Relaxed surfaces of YBi2Mn3O11 (Pn-3)

Miller indices refer to the conventional cell with roughly a = 9.1 Å. A slab's termination, or an adsorbate's site, needn't be the most stable one. Unless it was free, the lattice is the bulk crystal's, which may come from another functional.

A (110) slab (16 Bi, 24 Mn, 88 O and 8 Y atoms, net moment 64 μB), relaxed in r2SCAN with the first 58 atoms held:
136
Lattice="9.0507 0 0 0 12.7997 0 0 0 27.8257" pbc="T T F"
O 0.354 2.15 11.727
Mn 2.263 2.211 11.736
O 4.172 2.202 11.676
O 8.697 8.55 11.727
O 4.879 8.601 11.676
Mn 6.788 8.61 11.736
O 2.226 0.326 11.9
O 6.788 2.325 11.851
O 2.263 4.075 11.851
O 6.825 6.725 11.9
O 2.263 8.725 11.851
O 6.788 10.475 11.851
Y 0 0 12.726
Mn 5.389 3.2 12.726
Mn 8.187 3.2 12.726
Y 0 6.4 12.726
Mn 0.864 9.6 12.726
Mn 3.662 9.6 12.726
O 2.263 2.325 13.601
O 6.788 4.075 13.601
O 2.226 6.074 13.551
O 6.788 8.725 13.601
O 2.263 10.475 13.601
O 6.825 12.474 13.551
Mn 2.263 4.189 13.715
O 0.354 4.25 13.724
Mn 6.788 10.589 13.715
O 8.697 10.65 13.724
O 4.172 4.198 13.776
O 4.879 10.598 13.776
O 8.237 1.824 14.05
O 0.814 8.224 14.05
O 5.34 1.876 14.102
O 3.711 8.276 14.102
Bi 3.504 0 14.17
Bi 5.547 6.4 14.17
O 1.311 0 14.58
O 7.74 6.4 14.58
Mn 6.788 0.989 14.936
Mn 2.263 7.389 14.936
O 2.299 4.026 15.6
O 6.751 10.425 15.6
O 5.55 0 15.926
O 8.026 0 15.926
O 3.214 1.346 15.926
Bi 1.022 1.755 15.926
Y 4.525 3.2 15.926
Bi 8.029 4.645 15.926
O 5.837 5.054 15.926
O 1.025 6.4 15.926
O 3.5 6.4 15.926
O 5.837 7.745 15.926
Bi 8.029 8.155 15.926
Y 4.525 9.6 15.926
Bi 1.022 11.044 15.926
O 3.214 11.454 15.926
O 6.751 2.374 16.251
O 2.299 8.774 16.251
O 1.388 1.161 7.349
O 7.662 7.561 7.349
Bi 5.524 0.124 7.843
Bi 3.527 6.523 7.843
O 7.682 0.25 7.926
O 3.774 1.969 7.869
O 1.369 6.65 7.926
O 5.277 8.369 7.869
Mn 2.395 1.171 8.559
Mn 6.655 7.571 8.559
Bi 0.697 5.108 9.204
O 5.613 6.311 9.202
Bi 8.354 11.507 9.204
O 3.438 12.711 9.202
O 6.676 3.935 9.292
O 3.196 5.014 9.299
O 2.375 10.335 9.292
O 5.854 11.413 9.299
O 5.816 1.369 9.497
O 7.994 6.387 9.518
O 3.235 7.769 9.497
O 1.057 12.787 9.518
Y 4.514 3.211 9.681
Y 4.537 9.611 9.681
Bi 7.893 2.091 9.78
O 2.23 2.385 9.78
Bi 1.158 8.49 9.78
O 6.821 8.784 9.78
Mn 6.781 5.355 10.488
Mn 2.27 11.755 10.488
O 1.278 6.396 10.797
O 7.772 12.796 10.797
O 5.286 4.573 11.37
O 8.224 4.559 11.357
Bi 3.383 6.163 11.379
O 0.826 10.959 11.357
O 3.765 10.973 11.37
Bi 5.668 12.563 11.379
Mn 2.274 5.447 16.868
Mn 6.777 11.847 16.868
O 1.277 0.012 17.332
O 7.774 6.412 17.332
Bi 3.497 0.093 17.749
O 3.756 4.53 17.73
Bi 5.554 6.493 17.749
O 5.294 10.93 17.73
O 0.827 4.514 17.808
O 8.223 10.914 17.808
Mn 6.76 2.119 18.143
O 4.905 2.209 18.13
Mn 2.291 8.519 18.143
O 4.146 8.608 18.13
O 6.861 4.016 18.186
O 2.19 10.416 18.186
O 6.866 0.289 18.279
O 2.185 6.689 18.279
O 8.793 2.058 18.501
O 2.418 2.262 18.526
O 0.258 8.458 18.501
O 6.633 8.662 18.526
Mn 0.959 3.308 19.126
Mn 3.741 3.45 19.111
Y 0.057 6.253 19.089
Mn 8.092 9.708 19.126
Mn 5.31 9.849 19.111
Y 8.993 12.652 19.089
Mn 6.886 4.201 19.932
Mn 2.165 10.601 19.932
O 6.946 2.331 19.993
O 2.347 4.14 19.992
O 6.98 5.931 19.962
O 2.104 8.731 19.993
O 6.704 10.54 19.992
O 2.071 12.331 19.962
O 5.043 4.03 20.138
O 8.78 4.207 20.149
O 4.008 10.43 20.138
O 0.271 10.607 20.149
